Relaxed point defects in TiNbSbO6 (Cc)

Each is one defect in a periodic cell, named by the atoms that it adds and removes. Nearby atoms may have rearranged, and its site needn't be the most stable one. Unless it was free, the lattice is the bulk crystal's, which may come from another functional.

Nb in place of one O atom (Nb9O47Sb8Ti8, charge -3), loosely relaxed in r2SCAN:
72
Lattice="-8.0962 -2.433 -5.5504 -8.4651 -2.433 5.4961 -8.2807 7.2989 -0.0272" pbc="T T T"
O -11.649 0.302 -4.682
Nb -13.382 1.206 -4.627
Sb -16.394 3.396 -4.242
O -12.852 2.846 -3.652
Ti -10.838 -1.289 -3.596
O -17.589 2.03 -3.363
O -9.203 -0.411 -3.201
O -14.262 0.394 -3.158
O -14.525 5.133 -3.031
O -10.531 -2.587 -2.288
O -10.56 2.366 -2.322
O -15.412 2.814 -2.35
O -7.035 0.392 -2.095
Nb -13.592 -1.115 -2.035
O -11.76 -0.225 -1.965
O -20.166 2.171 -1.997
O -11.925 4.683 -1.954
Nb -13.609 3.722 -1.826
Nb -5.175 1.288 -1.728
Sb -16.648 1.422 -1.539
Sb -8.29 3.867 -1.528
Sb -8.267 -1.066 -1.398
Ti -11.082 1.291 -1.001
O -12.972 2.088 -0.887
Ti -19.505 3.695 -0.902
O -13.131 -2.768 -0.844
O -4.622 -0.334 -0.784
Ti -11.097 6.154 -0.799
O -17.463 -1.787 -0.606
O -17.766 2.789 -0.609
O -9.358 5.301 -0.574
Nb -15.366 -2.306 -0.549
O -9.406 0.375 -0.54
O -14.395 -0.291 -0.431
O -22.577 2.055 -0.337
O -6.001 2.172 -0.28
O -14.316 4.588 -0.339
O -10.617 -2.291 0.436
O -7.208 -0.472 0.4
O -18.886 0.264 0.387
O -15.514 1.918 0.382
O -10.616 2.586 0.397
O -7.139 4.465 0.394
O -2.258 0.136 0.51
O -20.178 2.723 0.742
O -11.972 0.227 0.797
O -11.945 5.133 0.831
Nb -13.732 1.167 0.898
Nb -5.407 -1.241 1.022
Nb -13.793 -3.74 1.059
Sb -16.629 3.447 1.201
Sb -8.372 0.943 1.283
Ti -11.266 -1.266 1.748
Sb -16.441 -1.247 1.723
Ti -19.464 1.233 1.74
Ti -11.166 3.504 1.818
O -4.64 0.341 1.873
O -13.004 2.704 1.865
O -12.945 -2.15 2.032
O -9.492 -0.474 2.175
O -17.789 2.151 2.229
O -14.423 0.112 2.335
O -14.405 5.061 2.378
O -7.118 0.328 2.822
O -15.474 2.713 3.078
O -10.642 2.307 3.169
O -10.62 -2.479 3.342
Sb -8.65 -1.839 3.51
O -11.965 -0.232 3.613
Nb -13.74 3.63 3.751
Ti -11.014 1.251 4.664
O -13.057 2.053 4.655

Nb in place of one O atom (Nb9O47Sb8Ti8, charge +2, atomic moments summing to 0.7 μB), loosely relaxed in r2SCAN:
72
Lattice="-8.0962 -2.433 -5.5504 -8.4651 -2.433 5.4961 -8.2807 7.2989 -0.0272" pbc="T T T"
O -11.764 0.232 -4.744
Nb -13.442 1.172 -4.551
Sb -16.408 3.362 -4.163
Ti -10.941 -1.339 -3.731
O -12.786 2.75 -3.6
O -17.536 1.941 -3.31
O -9.317 -0.366 -3.249
O -14.276 0.185 -3.218
O -14.358 5.121 -3.216
O -10.457 -2.636 -2.404
O -7.043 0.39 -2.369
O -15.363 2.774 -2.393
O -10.546 2.446 -2.157
O -11.885 -0.316 -2.083
O -11.916 4.865 -2.099
O -20.169 2.211 -1.956
Nb -13.613 3.768 -1.865
Nb -13.651 -1.239 -1.831
Nb -5.29 1.279 -1.788
Sb -8.189 -0.993 -1.46
Sb -8.091 3.821 -1.466
Sb -16.475 1.409 -1.406
Ti -11.086 0.951 -0.999
Ti -19.308 3.777 -0.971
Ti -11.037 6.337 -1.031
O -12.893 -2.742 -0.877
O -4.591 -0.25 -0.823
O -12.783 2.163 -0.788
O -17.663 2.81 -0.559
Nb -11.198 3.598 -0.559
O -9.537 5.021 -0.57
O -17.689 -2.077 -0.522
O -14.255 -0.157 -0.453
O -9.356 0.389 -0.523
O -22.685 2.23 -0.393
O -6.079 2.272 -0.434
O -14.389 4.696 -0.439
O -15.401 -2.756 0.35
O -10.55 -2.22 0.353
O -7.14 -0.338 0.407
O -18.855 0.126 0.396
O -2.222 0.196 0.388
O -15.389 2.091 0.375
O -7.153 4.49 0.373
O -20.219 2.695 0.733
O -11.956 5.044 0.749
O -11.841 0.317 0.763
Nb -13.666 -3.665 0.97
Nb -5.424 -1.258 0.98
Nb -13.649 1.227 0.973
Sb -16.634 -1.452 1.274
Sb -8.345 1.01 1.325
Sb -16.662 3.429 1.268
Ti -19.411 1.186 1.697
Ti -11.116 -1.27 1.783
O -12.95 -2.097 1.886
O -4.693 0.28 1.904
O -12.989 2.737 1.97
O -9.459 -0.385 2.229
O -17.725 1.995 2.162
Ti -11.177 3.634 2.192
O -14.433 0.226 2.318
O -14.423 5.095 2.378
O -10.52 -2.55 3.094
O -15.547 2.852 3.141
O -7.29 0.395 3.158
O -10.597 2.162 3.168
O -12.013 -0.253 3.532
Nb -13.828 3.708 3.782
Sb -8.465 -1.003 4.073
Ti -11.256 1.234 4.577
O -13.072 2.134 4.674

Nb in place of one O atom (Nb9O47Sb8Ti8, charge +4, atomic moments summing to 0.8 μB), loosely relaxed in r2SCAN:
72
Lattice="-8.0962 -2.433 -5.5504 -8.4651 -2.433 5.4961 -8.2807 7.2989 -0.0272" pbc="T T T"
O -11.768 0.205 -4.774
Nb -13.44 1.153 -4.541
Sb -16.419 3.336 -4.224
Ti -10.94 -1.331 -3.731
O -12.762 2.702 -3.563
O -9.341 -0.339 -3.248
O -14.293 0.155 -3.228
O -14.321 5.068 -3.217
O -10.455 -2.624 -2.405
O -7.05 0.395 -2.376
O -15.392 2.752 -2.425
O -11.884 -0.3 -2.093
O -10.49 2.493 -2.07
O -11.974 4.75 -2.01
O -20.152 2.209 -1.914
Nb -13.693 3.704 -1.857
Nb -13.665 -1.259 -1.835
Nb -5.301 1.271 -1.8
Sb -8.251 -0.948 -1.461
Sb -7.961 3.77 -1.531
Sb -16.5 1.379 -1.402
Ti -11.144 0.96 -1.007
Ti -19.296 3.817 -0.958
Ti -11.052 6.376 -0.998
O -12.896 -2.75 -0.876
O -4.593 -0.259 -0.827
O -12.729 2.248 -0.783
O -17.672 2.801 -0.581
Nb -10.994 3.707 -0.55
O -9.443 5.035 -0.609
O -17.697 -2.086 -0.522
O -14.222 -0.142 -0.46
O -9.395 0.44 -0.512
O -6.091 2.279 -0.455
O -22.679 2.24 -0.398
O -14.384 4.692 -0.446
O -15.38 2.094 0.328
O -7.108 4.492 0.34
O -15.418 -2.77 0.351
O -10.547 -2.199 0.352
O -7.15 -0.331 0.432
O -18.86 0.105 0.406
O -2.187 0.197 0.387
O -11.934 5.015 0.745
O -11.846 0.361 0.753
O -20.222 2.699 0.78
Nb -13.679 -3.65 0.971
Nb -5.447 -1.253 0.976
Nb -13.658 1.231 0.981
Sb -16.683 3.421 1.242
Sb -16.646 -1.442 1.262
Sb -8.359 1.003 1.358
Ti -19.414 1.189 1.684
Ti -11.122 -1.253 1.79
O -12.98 -2.072 1.87
O -4.689 0.266 1.909
O -12.954 2.749 1.96
O -17.712 1.974 2.147
O -9.465 4.314 2.128
O -9.473 -0.396 2.25
O -14.471 0.278 2.344
Ti -11.227 3.66 2.291
O -14.397 5.093 2.377
O -10.575 -2.569 3.079
O -15.506 2.847 3.096
O -7.303 0.387 3.17
O -10.607 2.191 3.193
O -12.028 -0.246 3.512
Nb -13.842 3.69 3.799
Sb -8.473 -1.024 4.093
Ti -11.26 1.209 4.592
O -13.073 2.14 4.676

Nb in place of one O atom (Nb9O47Sb8Ti8, charge +6, atomic moments summing to 0.9 μB), loosely relaxed in r2SCAN:
72
Lattice="-8.0962 -2.433 -5.5504 -8.4651 -2.433 5.4961 -8.2807 7.2989 -0.0272" pbc="T T T"
O -11.805 0.235 -4.785
Nb -13.516 1.143 -4.645
Sb -16.586 3.363 -4.37
Ti -10.95 -1.31 -3.745
O -12.742 2.762 -3.661
O -9.344 -0.273 -3.334
O -17.496 1.903 -3.33
O -14.269 0.294 -3.178
O -14.217 5.195 -3.222
O -10.425 -2.598 -2.453
O -7.006 0.417 -2.397
O -15.419 2.811 -2.351
Nb -13.768 3.685 -2.201
O -11.84 -0.344 -2.117
O -11.666 4.488 -2.023
Nb -13.679 -1.19 -1.922
O -20.232 2.232 -1.887
Nb -5.34 1.24 -1.812
Sb -8.197 -1.055 -1.713
Sb -16.56 1.369 -1.459
Sb -8.23 3.799 -1.486
O -12.761 2.051 -0.985
Ti -19.289 3.849 -0.965
Ti -10.994 6.404 -1.003
O -12.914 -2.711 -0.914
O -4.554 -0.328 -0.903
Ti -11.134 0.746 -0.807
O -17.68 -2.021 -0.584
O -9.36 0.142 -0.612
O -17.732 2.756 -0.565
O -9.553 5.08 -0.506
O -14.242 -0.188 -0.432
O -22.722 2.247 -0.373
O -6.098 2.193 -0.395
O -13.83 4.455 -0.431
O -10.269 2.4 -0.289
Nb -11.702 3.625 -0.226
O -15.445 -2.685 0.314
O -10.56 -2.208 0.348
O -7.12 -0.524 0.297
O -2.146 0.275 0.317
O -7.177 4.508 0.314
O -15.41 2.12 0.392
O -18.815 0.002 0.587
O -20.246 2.777 0.671
Nb -13.751 -3.428 0.825
O -11.854 0.249 0.775
Nb -5.428 -1.247 0.949
Nb -13.762 1.226 0.878
O -11.785 5.274 0.899
Sb -16.826 -1.271 1.128
Sb -8.309 0.911 1.124
Sb -16.709 3.435 1.281
Ti -19.498 1.388 1.562
O -12.668 2.804 1.582
Ti -11.088 -1.287 1.844
O -12.949 -2.051 1.866
O -4.718 0.306 1.854
O -9.455 -0.358 2.193
O -17.771 1.974 2.179
O -14.395 5.017 2.309
O -14.3 0.34 2.38
Ti -11.165 3.73 2.427
O -10.475 -2.61 3.054
O -7.24 0.377 3.07
O -15.584 2.828 3.119
O -10.558 2.31 3.363
O -11.963 -0.284 3.544
Nb -13.945 3.728 3.807
Sb -8.477 -0.963 4.004
Ti -11.332 1.181 4.604
O -13.085 2.155 4.613

Nb in place of one O atom (Nb9O47Sb8Ti8, charge -2, atomic moments summing to 0.9 μB), loosely relaxed in r2SCAN:
72
Lattice="-8.0962 -2.433 -5.5504 -8.4651 -2.433 5.4961 -8.2807 7.2989 -0.0272" pbc="T T T"
O -11.658 0.304 -4.692
Nb -13.385 1.22 -4.615
Sb -16.387 3.405 -4.238
Ti -10.847 -1.284 -3.608
O -12.847 2.841 -3.647
O -17.586 2.031 -3.37
O -9.21 -0.424 -3.197
O -14.255 0.394 -3.159
O -14.496 5.108 -3.043
O -15.404 2.821 -2.355
O -10.536 -2.593 -2.298
O -10.563 2.36 -2.323
O -7.032 0.379 -2.106
Nb -13.598 -1.12 -2.037
O -11.761 -0.231 -1.967
O -20.17 2.175 -1.997
O -11.921 4.677 -1.95
Nb -13.604 3.706 -1.804
Nb -5.181 1.292 -1.709
Sb -16.641 1.424 -1.554
Sb -8.285 3.867 -1.515
Sb -8.264 -1.073 -1.388
Ti -11.079 1.28 -0.997
O -12.974 2.08 -0.877
Ti -19.475 3.69 -0.921
O -13.122 -2.767 -0.838
O -4.627 -0.327 -0.783
Ti -11.089 6.155 -0.811
O -17.448 -1.773 -0.624
O -17.769 2.78 -0.621
O -9.356 5.309 -0.58
Nb -15.36 -2.284 -0.535
O -9.402 0.371 -0.536
O -14.392 -0.308 -0.41
O -22.603 2.092 -0.352
O -6.015 2.186 -0.291
O -14.318 4.59 -0.339
O -10.626 -2.3 0.435
O -7.204 -0.469 0.401
O -18.875 0.254 0.389
O -15.491 1.91 0.377
O -10.618 2.585 0.396
O -7.132 4.477 0.388
O -2.266 0.136 0.503
O -20.182 2.706 0.735
O -11.97 0.233 0.784
O -11.95 5.136 0.825
Nb -13.741 1.168 0.92
Nb -5.406 -1.247 1.029
Nb -13.753 -3.746 1.08
Sb -16.614 3.438 1.204
Sb -8.367 0.949 1.286
Sb -16.462 -1.252 1.741
Ti -11.273 -1.252 1.734
Ti -19.45 1.222 1.75
Ti -11.166 3.508 1.811
O -4.646 0.34 1.87
O -13.006 2.703 1.879
O -12.952 -2.144 2.021
O -9.5 -0.477 2.167
O -17.783 2.145 2.228
O -14.436 0.112 2.345
O -14.427 5.061 2.382
O -7.131 0.324 2.83
O -15.476 2.719 3.077
O -10.641 2.315 3.168
O -10.635 -2.483 3.328
Sb -8.681 -1.847 3.507
O -11.972 -0.227 3.612
Nb -13.746 3.639 3.763
Ti -11.012 1.263 4.657
O -13.057 2.073 4.661

Nb in place of one Sb atom (Nb9O48Sb7Ti8, charge +2), loosely relaxed in r2SCAN:
72
Lattice="-8.0962 -2.433 -5.5504 -8.4651 -2.433 5.4961 -8.2807 7.2989 -0.0272" pbc="T T T"
O -11.748 0.252 -4.773
Nb -13.582 1.258 -4.599
Sb -16.5 3.469 -4.195
Ti -11.02 -1.099 -3.797
O -12.843 2.758 -3.604
O -9.251 -0.438 -3.275
O -17.642 2.084 -3.297
O -14.274 5.001 -3.343
O -14.181 0.166 -3.23
O -15.374 2.805 -2.41
O -7.071 0.196 -2.343
O -10.53 2.254 -2.348
O -20.121 2.261 -2.066
O -11.797 -0.329 -2.02
O -11.918 4.653 -2.003
O -9.609 -2.426 -1.858
Nb -13.541 -1.204 -1.802
Nb -5.294 1.282 -1.795
Nb -13.618 3.765 -1.819
Sb -16.508 1.447 -1.455
Nb -8.292 -1.002 -1.405
Sb -8.303 3.873 -1.426
Ti -11.114 1.33 -0.955
O -12.775 -2.729 -0.885
O -12.935 2.175 -0.87
Ti -19.147 3.798 -0.877
Ti -11.072 6.178 -0.916
O -4.655 -0.282 -0.82
O -14.768 4.927 -0.767
O -9.445 0.261 -0.564
O -22.625 2.316 -0.576
O -17.682 -2.052 -0.529
O -14.339 -0.207 -0.465
O -9.442 5.25 -0.501
O -6.09 2.231 -0.416
O -17.732 2.659 -0.441
O -15.403 -2.769 0.325
O -7.299 -0.421 0.394
O -18.873 0.141 0.397
O -15.411 2.085 0.366
O -10.557 2.556 0.4
O -7.191 4.52 0.44
O -10.567 -2.309 0.53
O -2.344 0.078 0.57
O -20.183 2.685 0.735
O -12.127 4.995 0.653
O -11.96 0.238 0.776
Nb -13.62 -3.69 0.901
Nb -5.42 -1.237 0.932
Nb -13.671 1.149 0.961
Sb -16.626 -1.466 1.264
Sb -8.361 0.991 1.386
Sb -16.584 3.383 1.4
Ti -19.442 1.143 1.773
Ti -11.138 3.542 1.802
O -13.009 -2.131 1.906
Ti -11.166 -1.267 1.883
O -12.984 2.701 1.905
O -4.634 0.214 1.952
O -14.502 4.961 2.177
O -9.517 -0.358 2.284
O -14.517 0.15 2.297
O -17.778 1.999 2.27
O -7.221 0.345 3.119
O -10.696 -2.538 3.247
O -10.667 2.28 3.155
O -15.545 2.783 3.16
O -12.071 -0.23 3.552
Nb -13.686 3.739 3.668
Sb -8.417 -0.998 4.106
Ti -11.236 1.334 4.571
O -13.087 2.152 4.671

Nb in place of one Sb atom (Nb9O48Sb7Ti8, charge +1, atomic moments summing to 0.9 μB), loosely relaxed in r2SCAN:
72
Lattice="-8.0962 -2.433 -5.5504 -8.4651 -2.433 5.4961 -8.2807 7.2989 -0.0272" pbc="T T T"
O -11.732 0.198 -4.728
Nb -13.531 1.209 -4.586
Sb -16.472 3.433 -4.234
Ti -10.974 -1.192 -3.734
O -12.837 2.74 -3.606
O -9.223 -0.407 -3.278
O -17.628 2.077 -3.311
O -14.308 5.043 -3.271
O -14.221 0.171 -3.215
O -7.033 0.268 -2.405
O -15.369 2.81 -2.405
O -10.509 2.266 -2.34
O -9.972 -2.383 -2.101
O -11.837 -0.28 -1.999
O -20.127 2.263 -2.037
O -11.91 4.649 -1.99
Nb -13.553 -1.193 -1.795
Nb -5.325 1.242 -1.794
Nb -13.605 3.755 -1.792
Nb -8.377 -0.969 -1.468
Sb -16.523 1.464 -1.457
Sb -8.278 3.874 -1.461
Ti -19.21 3.827 -0.964
O -12.818 -2.722 -0.855
Ti -11.096 1.329 -0.944
O -12.941 2.175 -0.85
Ti -11.065 6.172 -0.92
O -4.625 -0.285 -0.809
O -14.669 4.848 -0.657
O -17.664 -2.052 -0.541
O -9.462 0.308 -0.516
O -22.616 2.255 -0.51
O -17.703 2.777 -0.504
O -9.424 5.231 -0.514
O -14.359 -0.212 -0.442
O -6.076 2.201 -0.394
O -15.387 -2.776 0.323
O -7.281 -0.408 0.36
O -18.874 0.127 0.389
O -15.43 2.076 0.371
O -10.58 2.579 0.401
O -7.162 4.488 0.427
O -10.534 -2.283 0.479
O -2.311 0.068 0.559
O -12.11 5.011 0.688
O -11.967 0.24 0.781
O -20.207 2.665 0.774
Nb -13.621 -3.713 0.943
Nb -5.441 -1.246 0.938
Nb -13.67 1.16 0.965
Sb -16.551 -1.44 1.276
Sb -8.354 0.984 1.347
Sb -16.602 3.406 1.362
Ti -19.439 1.117 1.765
Ti -11.147 3.556 1.807
O -12.98 -2.135 1.901
Ti -11.156 -1.282 1.861
O -12.989 2.717 1.917
O -4.628 0.205 1.976
O -17.766 2.005 2.239
O -14.48 5.003 2.244
O -9.505 -0.365 2.275
O -14.496 0.195 2.325
O -7.22 0.352 3.116
O -10.68 -2.557 3.234
O -10.677 2.286 3.165
O -15.539 2.804 3.151
O -12.066 -0.24 3.54
Nb -13.697 3.72 3.697
Sb -8.417 -0.987 4.088
Ti -11.233 1.287 4.555
O -13.08 2.127 4.67

Sb in place of one O atom (Nb8O47Sb9Ti8, charge +1), loosely relaxed in r2SCAN:
72
Lattice="-8.0962 -2.433 -5.5504 -8.4651 -2.433 5.4961 -8.2807 7.2989 -0.0272" pbc="T T T"
O -11.765 0.253 -4.732
Nb -13.469 1.192 -4.566
Sb -16.462 3.479 -4.19
Ti -10.883 -1.263 -3.743
O -12.826 2.822 -3.668
Sb -8.455 1.51 -3.386
O -9.297 -0.347 -3.274
O -17.569 2.029 -3.336
O -14.202 0.305 -3.113
O -14.454 5.087 -3.135
O -10.453 -2.611 -2.423
O -15.363 2.818 -2.393
O -10.634 2.334 -2.263
O -7.09 0.389 -2.176
O -11.991 4.781 -2.17
O -20.14 2.186 -2.057
Nb -13.457 -1.277 -1.964
O -11.831 -0.283 -1.991
Nb -13.594 3.648 -1.819
Nb -5.264 1.283 -1.738
Sb -16.557 1.386 -1.551
Sb -8.232 -1.069 -1.375
Sb -8.225 3.963 -1.339
Ti -19.318 3.707 -1.065
Ti -11.042 6.24 -0.985
O -12.865 -2.791 -0.87
Ti -11.087 1.269 -0.87
O -13.019 2.056 -0.862
O -4.619 -0.294 -0.819
O -9.391 0.412 -0.636
O -17.641 2.785 -0.609
O -9.424 5.314 -0.512
O -14.409 -0.562 -0.384
O -6.093 2.265 -0.369
O -14.373 4.594 -0.416
O -22.54 2.247 -0.311
Sb -15.391 -2.226 0.309
O -10.57 -2.314 0.368
O -7.182 -0.451 0.373
O -2.29 0.167 0.401
O -15.464 1.927 0.394
O -7.159 4.559 0.441
O -18.666 -0.014 0.52
O -10.634 2.53 0.456
O -20.009 2.555 0.641
O -12.014 0.2 0.714
O -11.955 5.069 0.746
Nb -5.364 -1.338 0.96
Nb -13.693 1.167 1
Nb -13.392 -3.908 1.224
Sb -8.276 1.045 1.206
Sb -16.642 3.353 1.237
Ti -11.157 -1.294 1.713
Ti -19.392 1.1 1.76
O -4.684 0.287 1.867
O -13.017 2.664 1.942
Ti -11.141 3.536 1.874
O -12.925 -2.185 1.985
O -9.508 -0.331 2.005
O -17.776 2.046 2.248
O -14.55 0.113 2.297
O -14.425 5.079 2.363
O -7.237 0.408 2.925
O -10.612 -2.483 3.166
O -10.628 2.353 3.234
O -15.515 2.835 3.176
O -12.133 -0.161 3.47
Sb -8.502 -1.105 3.693
Nb -13.769 3.718 3.804
O -9.795 0.114 4.627
Ti -11.172 1.23 4.597
O -13.059 2.174 4.702

Sb in place of one O atom (Nb8O47Sb9Ti8, charge +3), loosely relaxed in r2SCAN:
72
Lattice="-8.0962 -2.433 -5.5504 -8.4651 -2.433 5.4961 -8.2807 7.2989 -0.0272" pbc="T T T"
O -11.785 0.202 -4.775
Nb -13.453 1.174 -4.589
Sb -16.479 3.496 -4.179
Ti -10.905 -1.273 -3.731
O -12.867 2.783 -3.644
Sb -9.005 1.72 -3.352
O -9.376 -0.264 -3.266
O -17.568 2.019 -3.331
O -14.239 0.179 -3.239
O -14.389 5.059 -3.211
O -10.413 -2.625 -2.446
O -6.926 0.288 -2.387
O -15.376 2.796 -2.367
O -10.685 2.251 -2.291
O -20.168 2.202 -2.071
O -11.914 4.663 -2.087
Nb -13.496 -1.321 -1.978
O -11.845 -0.305 -1.987
Nb -13.648 3.642 -1.843
Nb -5.229 1.244 -1.745
Sb -16.605 1.35 -1.574
Sb -8.166 -0.976 -1.452
Sb -8.166 3.906 -1.217
Ti -19.293 3.699 -1.107
O -12.871 -2.794 -0.881
Ti -11.001 6.237 -0.938
O -17.729 -2.202 -0.788
O -4.563 -0.297 -0.814
Ti -11.075 1.168 -0.824
O -12.998 2.067 -0.844
O -9.329 0.465 -0.623
O -17.666 2.743 -0.59
O -14.332 -0.348 -0.495
O -6.115 2.366 -0.533
O -14.383 4.634 -0.454
O -9.387 5.321 -0.478
O -22.676 2.307 -0.429
O -10.553 -2.333 0.333
O -7.104 -0.365 0.345
O -2.24 0.176 0.409
O -15.455 1.927 0.455
O -10.643 2.517 0.465
O -7.14 4.577 0.469
O -20.099 2.584 0.63
O -18.711 -0.064 0.654
O -11.948 0.187 0.721
O -11.934 5.068 0.745
Sb -15.296 -1.648 0.758
Nb -13.649 1.252 0.906
Nb -13.52 -3.865 1.015
Nb -5.366 -1.36 0.963
Sb -8.237 1.002 1.304
Sb -16.677 3.313 1.265
Ti -11.158 -1.34 1.667
Ti -11.133 3.551 1.845
O -4.675 0.256 1.874
Ti -19.56 1.296 1.867
O -12.846 -2.279 1.967
O -9.451 -0.44 2.049
O -14.419 -0.177 2.013
O -13 2.659 1.969
O -17.838 1.994 2.233
O -14.474 5.014 2.305
O -7.257 0.326 3.105
O -10.511 -2.461 3.209
O -15.491 2.719 3.182
O -10.617 2.376 3.285
O -12.083 -0.167 3.472
Sb -8.667 -1.166 3.77
Nb -13.781 3.7 3.77
Ti -11.164 1.219 4.586
O -13.01 2.22 4.73

Sb in place of one O atom (Nb8O47Sb9Ti8, charge +5), loosely relaxed in r2SCAN:
72
Lattice="-8.0962 -2.433 -5.5504 -8.4651 -2.433 5.4961 -8.2807 7.2989 -0.0272" pbc="T T T"
O -11.786 0.222 -4.769
Nb -13.496 1.175 -4.562
Sb -16.522 3.33 -4.329
Ti -10.935 -1.337 -3.775
O -12.798 2.732 -3.574
O -9.34 -0.343 -3.27
O -17.581 1.925 -3.346
O -14.259 0.186 -3.187
O -14.199 5.143 -3.133
O -10.445 -2.644 -2.449
O -7.049 0.412 -2.401
O -15.413 2.757 -2.415
O -11.843 -0.378 -2.104
O -10.484 2.409 -2.072
Nb -13.694 -1.276 -1.855
Nb -13.802 3.692 -1.925
Nb -5.321 1.307 -1.816
O -20.154 2.198 -1.843
O -11.819 4.623 -1.838
Sb -8.075 3.776 -1.622
Sb -8.225 -0.968 -1.505
Sb -16.551 1.366 -1.433
Ti -11.134 0.877 -1.087
Ti -19.277 3.846 -0.977
Ti -11.091 6.425 -1.045
O -12.888 -2.77 -0.887
O -4.604 -0.27 -0.889
O -12.744 2.269 -0.825
O -17.681 2.794 -0.57
O -9.519 5.043 -0.598
O -17.695 -2.083 -0.53
O -14.181 -0.164 -0.453
O -9.395 0.39 -0.545
O -6.085 2.23 -0.416
Sb -11.019 3.565 -0.354
O -14.306 4.625 -0.409
O -22.658 2.212 -0.343
O -15.416 -2.796 0.344
O -10.545 -2.166 0.322
O -2.155 0.215 0.337
O -15.378 2.102 0.331
O -7.159 4.47 0.331
O -7.145 -0.383 0.395
O -18.879 0.083 0.466
O -11.821 0.404 0.702
O -11.888 5.128 0.784
Nb -13.62 -3.602 0.942
Nb -13.674 1.265 0.945
O -20.204 2.719 0.858
Nb -5.424 -1.274 0.986
Sb -16.634 -1.444 1.247
Sb -16.688 3.437 1.22
Sb -8.332 0.968 1.304
Ti -19.431 1.159 1.746
O -12.977 -2.015 1.824
Ti -11.124 -1.198 1.751
O -4.696 0.287 1.887
O -12.904 2.774 1.939
O -9.477 -0.38 2.239
O -17.699 1.973 2.159
O -14.444 0.317 2.341
Ti -11.242 3.676 2.399
O -14.377 5.101 2.404
O -10.607 -2.553 3.042
O -15.536 2.862 3.099
O -7.297 0.366 3.155
O -10.586 2.266 3.294
O -12.023 -0.224 3.506
Nb -13.891 3.675 3.821
Sb -8.484 -1.031 4.09
Ti -11.279 1.18 4.648
O -13.092 2.13 4.668

Sb in place of one O atom (Nb8O47Sb9Ti8, charge -1), loosely relaxed in r2SCAN:
72
Lattice="-8.0962 -2.433 -5.5504 -8.4651 -2.433 5.4961 -8.2807 7.2989 -0.0272" pbc="T T T"
O -11.787 0.228 -4.717
Nb -13.493 1.16 -4.541
Sb -16.453 3.444 -4.137
Ti -10.989 -1.218 -3.576
O -12.806 2.768 -3.642
O -17.567 1.999 -3.294
O -9.371 -0.325 -3.189
O -14.241 0.171 -3.192
O -14.487 4.978 -3.148
O -10.423 -2.61 -2.377
O -15.329 2.744 -2.355
O -10.579 2.312 -2.262
O -7.099 0.357 -2.197
O -12.034 4.832 -2.228
O -20.117 2.172 -2.052
O -11.88 -0.305 -1.931
Nb -13.762 -1.353 -1.764
Nb -5.282 1.285 -1.755
Nb -13.598 3.698 -1.774
Sb -16.548 1.386 -1.475
Sb -8.268 -1.074 -1.378
Sb -8.273 3.951 -1.356
Ti -19.351 3.673 -1.066
Ti -11.133 1.177 -0.952
O -12.77 -2.808 -0.815
O -4.663 -0.271 -0.777
O -12.88 2.198 -0.817
Ti -11.064 6.303 -0.845
O -14.326 0.036 -0.588
O -9.407 0.378 -0.6
O -17.615 2.827 -0.573
O -9.431 5.332 -0.5
O -6.121 2.282 -0.417
O -14.408 4.622 -0.389
O -22.414 2.17 -0.292
Sb -15.371 -2.579 0.207
O -10.54 -2.361 0.431
O -7.2 -0.435 0.388
O -15.481 2.031 0.448
O -18.672 -0.033 0.478
O -2.356 0.194 0.496
O -10.588 2.49 0.464
O -7.178 4.535 0.462
O -19.955 2.494 0.645
O -12.014 0.185 0.732
O -11.974 5.092 0.729
Nb -13.721 1.167 0.929
Nb -5.388 -1.279 1.019
Sb -8.355 1.052 1.194
Nb -21.611 3.298 1.266
Sb -16.703 3.417 1.255
Ti -11.206 -1.304 1.701
Ti -19.372 1.03 1.768
Ti -11.149 3.486 1.828
Sb -16.77 -1.025 1.933
O -12.998 2.698 1.931
O -12.94 -2.232 2.001
O -9.583 -0.326 1.984
O -4.744 0.268 1.999
O -14.545 0.053 2.228
O -17.782 2.048 2.259
O -14.428 5.075 2.389
O -7.369 0.369 2.927
O -10.638 2.299 3.212
O -15.52 2.813 3.214
O -10.642 -2.427 3.251
O -12.159 -0.171 3.466
Sb -8.636 -1.249 3.635
Nb -13.745 3.656 3.773
O -9.809 0.067 4.597
Ti -11.175 1.209 4.578
O -13.057 2.119 4.693
